Relaxed structures from a DFT study of Hacac adsorbed on Ru(10-11)

They can include metastable forms and reference structures, such as a clean host or a free molecule. Learned potentials proposed many of the starting structures, and made any amorphous part.

A slab (C5H8O2Ru56), relaxed in rev-vdW-DF2 with the first 28 atoms held:
71
Lattice="9.7555 0 0 -4.8777 9.4871 0 0 0 22.5" pbc="T T F"
Ru 3.493 0 6
Ru 8.371 1.355 6
Ru 3.493 2.711 6
Ru -1.385 4.066 6
Ru 3.493 5.421 6
Ru -1.385 6.777 6
Ru 3.493 8.132 6
Ru 0.866 0 6.343
Ru 5.743 1.355 6.343
Ru 0.866 2.711 6.343
Ru 5.744 4.066 6.343
Ru 0.866 5.421 6.343
Ru 5.744 6.777 6.343
Ru 0.866 8.132 6.343
Ru 7.241 0 8.058
Ru 2.363 1.355 8.058
Ru 7.241 2.711 8.058
Ru 2.363 4.066 8.058
Ru -2.515 5.421 8.058
Ru 2.363 6.777 8.058
Ru -2.515 8.132 8.058
Ru 4.614 0 8.401
Ru -0.264 1.355 8.401
Ru 4.614 2.711 8.401
Ru -0.264 4.066 8.401
Ru 4.614 5.421 8.401
Ru -0.264 6.777 8.401
Ru 4.614 8.132 8.401
Ru 1.216 0.014 10.114
Ru 6.116 1.365 10.139
Ru 1.225 2.711 10.135
Ru 6.1 4.069 10.148
Ru 1.215 5.424 10.149
Ru 6.096 6.792 10.149
Ru 1.224 8.148 10.156
Ru 8.36 0.009 10.479
Ru 3.478 1.355 10.525
Ru 8.353 2.716 10.481
Ru 3.482 4.056 10.494
Ru -1.41 5.425 10.48
Ru 3.465 6.784 10.476
Ru -1.401 8.159 10.499
Ru 0.174 1.352 12.133
Ru 0.148 4.064 12.137
Ru 5.008 5.444 12.132
Ru 0.137 6.768 12.134
Ru 5.043 8.143 12.133
Ru 4.989 2.743 12.208
Ru 0.126 9.469 12.213
Ru 7.298 1.362 12.434
Ru 7.258 4.106 12.418
Ru 2.338 5.449 12.414
Ru -2.538 6.753 12.417
Ru 2.39 8.101 12.419
Ru 2.353 2.773 12.501
Ru -2.518 9.441 12.554
C 5.217 1.3 14.208
C 4.507 0.023 14.328
C 4.582 2.623 14.294
O 3.129 0.09 14.438
O 3.154 2.581 14.506
H 6.251 1.276 14.603
H 2.938 1.581 14.658
H -0.197 7.449 14.942
H 4.763 4.643 15.028
H 6.283 3.711 15.069
H 1.321 8.38 15.094
C 5.193 3.648 15.219
C 0.226 8.432 15.202
H 4.993 3.374 16.271
H -0.018 8.645 16.26

A slab (C5H8O2Ru56), relaxed in rev-vdW-DF2 with the first 28 atoms held:
71
Lattice="9.7555 0 0 -4.8777 9.4871 0 0 0 22.5" pbc="T T F"
Ru 3.493 0 6
Ru 8.371 1.355 6
Ru 3.493 2.711 6
Ru -1.385 4.066 6
Ru 3.493 5.421 6
Ru -1.385 6.777 6
Ru 3.493 8.132 6
Ru 0.866 0 6.343
Ru 5.743 1.355 6.343
Ru 0.866 2.711 6.343
Ru 5.744 4.066 6.343
Ru 0.866 5.421 6.343
Ru 5.744 6.777 6.343
Ru 0.866 8.132 6.343
Ru 7.241 0 8.058
Ru 2.363 1.355 8.058
Ru 7.241 2.711 8.058
Ru 2.363 4.066 8.058
Ru -2.515 5.421 8.058
Ru 2.363 6.777 8.058
Ru -2.515 8.132 8.058
Ru 4.614 0 8.401
Ru -0.264 1.355 8.401
Ru 4.614 2.711 8.401
Ru -0.264 4.066 8.401
Ru 4.614 5.421 8.401
Ru -0.264 6.777 8.401
Ru 4.614 8.132 8.401
Ru 6.095 1.358 10.148
Ru 1.223 2.72 10.138
Ru 1.215 5.435 10.111
Ru 1.233 8.129 10.142
Ru 1.232 0.005 10.157
Ru 6.09 4.079 10.16
Ru 6.098 6.78 10.175
Ru 3.478 1.354 10.492
Ru 8.34 2.725 10.472
Ru 3.463 4.074 10.478
Ru -1.416 5.428 10.492
Ru 3.473 6.798 10.489
Ru -1.407 8.134 10.497
Ru 3.48 9.481 10.489
Ru 0.122 1.405 12.111
Ru 5.016 2.697 12.14
Ru 0.152 4.081 12.136
Ru 4.98 5.408 12.148
Ru 0.138 6.779 12.134
Ru 0.186 9.469 12.143
Ru 5.091 8.187 12.192
Ru 2.418 0.078 12.443
Ru 7.222 1.38 12.419
Ru 2.345 2.717 12.406
Ru 7.239 4.038 12.421
Ru 2.302 5.383 12.501
Ru -2.479 6.734 12.491
Ru 2.367 8.142 12.547
O 3.745 5.689 14.001
C 3.19 6.914 14.335
C 4.049 8.081 14.284
C 5.516 8.107 14.253
H 5.647 6.133 14.497
O -3.488 6.904 14.552
H -2.502 9.412 14.641
H 3.618 8.98 14.742
H 0.764 0.683 14.923
C -3.552 9.231 14.996
H 1.454 6.025 15.27
C 2.179 6.828 15.46
H 1.63 7.774 15.564
H -3.432 8.95 16.059
H 2.705 6.616 16.409

A slab (C5H8O2Ru56), relaxed in rev-vdW-DF2 with the first 28 atoms held:
71
Lattice="9.7555 0 0 -4.8777 9.4871 0 0 0 22.5" pbc="T T F"
Ru 3.493 0 6
Ru 8.371 1.355 6
Ru 3.493 2.711 6
Ru -1.385 4.066 6
Ru 3.493 5.421 6
Ru -1.385 6.777 6
Ru 3.493 8.132 6
Ru 0.866 0 6.343
Ru 5.743 1.355 6.343
Ru 0.866 2.711 6.343
Ru 5.744 4.066 6.343
Ru 0.866 5.421 6.343
Ru 5.744 6.777 6.343
Ru 0.866 8.132 6.343
Ru 7.241 0 8.058
Ru 2.363 1.355 8.058
Ru 7.241 2.711 8.058
Ru 2.363 4.066 8.058
Ru -2.515 5.421 8.058
Ru 2.363 6.777 8.058
Ru -2.515 8.132 8.058
Ru 4.614 0 8.401
Ru -0.264 1.355 8.401
Ru 4.614 2.711 8.401
Ru -0.264 4.066 8.401
Ru 4.614 5.421 8.401
Ru -0.264 6.777 8.401
Ru 4.614 8.132 8.401
Ru 1.239 2.717 10.142
Ru 6.102 6.785 10.116
Ru 1.216 0.014 10.154
Ru 6.117 1.355 10.159
Ru 6.101 4.082 10.153
Ru 1.219 5.417 10.155
Ru 1.218 8.138 10.15
Ru 8.338 0.015 10.511
Ru 3.479 1.351 10.463
Ru 8.357 2.708 10.496
Ru 3.484 4.086 10.478
Ru -1.423 5.427 10.467
Ru 3.501 6.767 10.511
Ru -1.41 8.124 10.487
Ru 4.97 2.703 12.062
Ru 0.16 4.052 12.145
Ru 0.111 6.769 12.145
Ru 0.129 9.466 12.129
Ru 0.193 1.368 12.15
Ru 4.995 8.165 12.157
Ru 4.965 5.378 12.25
Ru 2.31 5.453 12.426
Ru -2.543 6.812 12.398
Ru 2.331 8.125 12.428
Ru -2.53 9.466 12.426
Ru 7.252 1.354 12.482
Ru 2.382 2.725 12.544
Ru 7.291 4.093 12.529
O 4.183 3.051 13.96
C 4.641 4.377 14.177
H 5.654 2.035 14.533
C 6.09 4.464 14.464
O 6.648 2.035 14.586
C 7.066 3.409 14.562
H 2.687 5.179 14.729
H 6.387 5.398 14.952
H -0.684 2.877 15.124
C 3.729 5.138 15.117
H -1.076 4.599 15.347
H 4.079 6.168 15.272
C -1.473 3.579 15.432
H 3.674 4.616 16.092
H -1.733 3.375 16.486

A slab (C5H8O2Ru56), relaxed in rev-vdW-DF2 with the first 28 atoms held:
71
Lattice="9.7555 0 0 -4.8777 9.4871 0 0 0 22.5" pbc="T T F"
Ru 3.493 0 6
Ru 8.371 1.355 6
Ru 3.493 2.711 6
Ru -1.385 4.066 6
Ru 3.493 5.421 6
Ru -1.385 6.777 6
Ru 3.493 8.132 6
Ru 0.866 0 6.343
Ru 5.743 1.355 6.343
Ru 0.866 2.711 6.343
Ru 5.744 4.066 6.343
Ru 0.866 5.421 6.343
Ru 5.744 6.777 6.343
Ru 0.866 8.132 6.343
Ru 7.241 0 8.058
Ru 2.363 1.355 8.058
Ru 7.241 2.711 8.058
Ru 2.363 4.066 8.058
Ru -2.515 5.421 8.058
Ru 2.363 6.777 8.058
Ru -2.515 8.132 8.058
Ru 4.614 0 8.401
Ru -0.264 1.355 8.401
Ru 4.614 2.711 8.401
Ru -0.264 4.066 8.401
Ru 4.614 5.421 8.401
Ru -0.264 6.777 8.401
Ru 4.614 8.132 8.401
Ru 1.225 0.008 10.129
Ru 1.228 2.716 10.135
Ru 1.218 5.428 10.149
Ru 6.099 6.79 10.148
Ru 6.094 1.36 10.164
Ru 6.095 4.07 10.158
Ru 1.228 8.152 10.151
Ru 8.359 0.007 10.473
Ru 3.473 1.357 10.524
Ru 8.351 2.72 10.474
Ru 3.482 4.046 10.515
Ru -1.414 5.423 10.478
Ru 3.478 6.783 10.486
Ru -1.389 8.139 10.471
Ru 0.119 1.362 12.121
Ru 0.152 4.08 12.136
Ru 5.011 5.442 12.146
Ru 0.131 6.77 12.132
Ru 5.02 8.138 12.142
Ru 5.032 2.722 12.192
Ru 5.028 0.034 12.251
Ru 7.313 1.374 12.422
Ru 7.261 4.105 12.419
Ru 2.343 5.447 12.422
Ru -2.532 6.771 12.416
Ru 2.379 8.1 12.418
Ru 2.329 2.738 12.496
Ru -2.55 9.48 12.517
C 3.783 0.092 14.347
C 5.081 0.768 14.279
O 5.008 2.201 14.315
C 2.506 0.807 14.497
O 2.556 2.19 14.466
H 4.001 2.41 14.517
H -1.061 8.579 14.785
H 7.156 0.756 14.92
H 1.423 8.691 15.148
C 6.187 0.297 15.197
H 0.497 0.699 15.251
H -3.454 8.671 15.447
C 1.488 0.28 15.482
H 5.969 0.595 16.239
H 1.768 0.596 16.503

A slab (C5H8O2Ru56), relaxed in rev-vdW-DF2 with the first 28 atoms held:
71
Lattice="9.7555 0 0 -4.8777 9.4871 0 0 0 22.5" pbc="T T F"
Ru 3.493 0 6
Ru 8.371 1.355 6
Ru 3.493 2.711 6
Ru -1.385 4.066 6
Ru 3.493 5.421 6
Ru -1.385 6.777 6
Ru 3.493 8.132 6
Ru 0.866 0 6.343
Ru 5.743 1.355 6.343
Ru 0.866 2.711 6.343
Ru 5.744 4.066 6.343
Ru 0.866 5.421 6.343
Ru 5.744 6.777 6.343
Ru 0.866 8.132 6.343
Ru 7.241 0 8.058
Ru 2.363 1.355 8.058
Ru 7.241 2.711 8.058
Ru 2.363 4.066 8.058
Ru -2.515 5.421 8.058
Ru 2.363 6.777 8.058
Ru -2.515 8.132 8.058
Ru 4.614 0 8.401
Ru -0.264 1.355 8.401
Ru 4.614 2.711 8.401
Ru -0.264 4.066 8.401
Ru 4.614 5.421 8.401
Ru -0.264 6.777 8.401
Ru 4.614 8.132 8.401
Ru 1.223 0.004 10.145
Ru 6.093 1.363 10.148
Ru 1.235 8.138 10.118
Ru 1.233 2.705 10.157
Ru 6.121 4.074 10.163
Ru 1.236 5.447 10.174
Ru 6.11 6.78 10.152
Ru 3.479 6.8 10.445
Ru 8.352 0.01 10.482
Ru 3.475 1.358 10.501
Ru -1.394 2.721 10.489
Ru 3.469 4.057 10.475
Ru -1.381 5.426 10.488
Ru -1.4 8.123 10.496
Ru 5.01 0.011 12.148
Ru 0.13 1.331 12.143
Ru 5.038 2.715 12.132
Ru 0.127 4.063 12.125
Ru 4.973 5.424 12.123
Ru 4.997 8.129 12.135
Ru 0.106 6.763 12.235
Ru 7.225 1.344 12.421
Ru 2.33 8.13 12.405
Ru -2.54 9.471 12.418
Ru 2.394 2.683 12.458
Ru 7.242 4.025 12.501
Ru 2.415 5.405 12.515
Ru -2.557 6.847 12.488
O -1.941 5.475 13.911
C -0.565 5.829 14.114
C 0.268 4.596 14.206
C 1.744 4.703 14.412
O 2.189 3.291 14.572
H -0.212 3.776 14.777
H 3.122 3.317 14.869
H -1.364 7.564 15.123
C -0.526 6.863 15.241
H 0.396 7.455 15.236
H 2.181 6.568 15.446
H 3.451 5.356 15.572
C 2.358 5.493 15.556
H -0.621 6.352 16.217
H 1.94 5.159 16.525
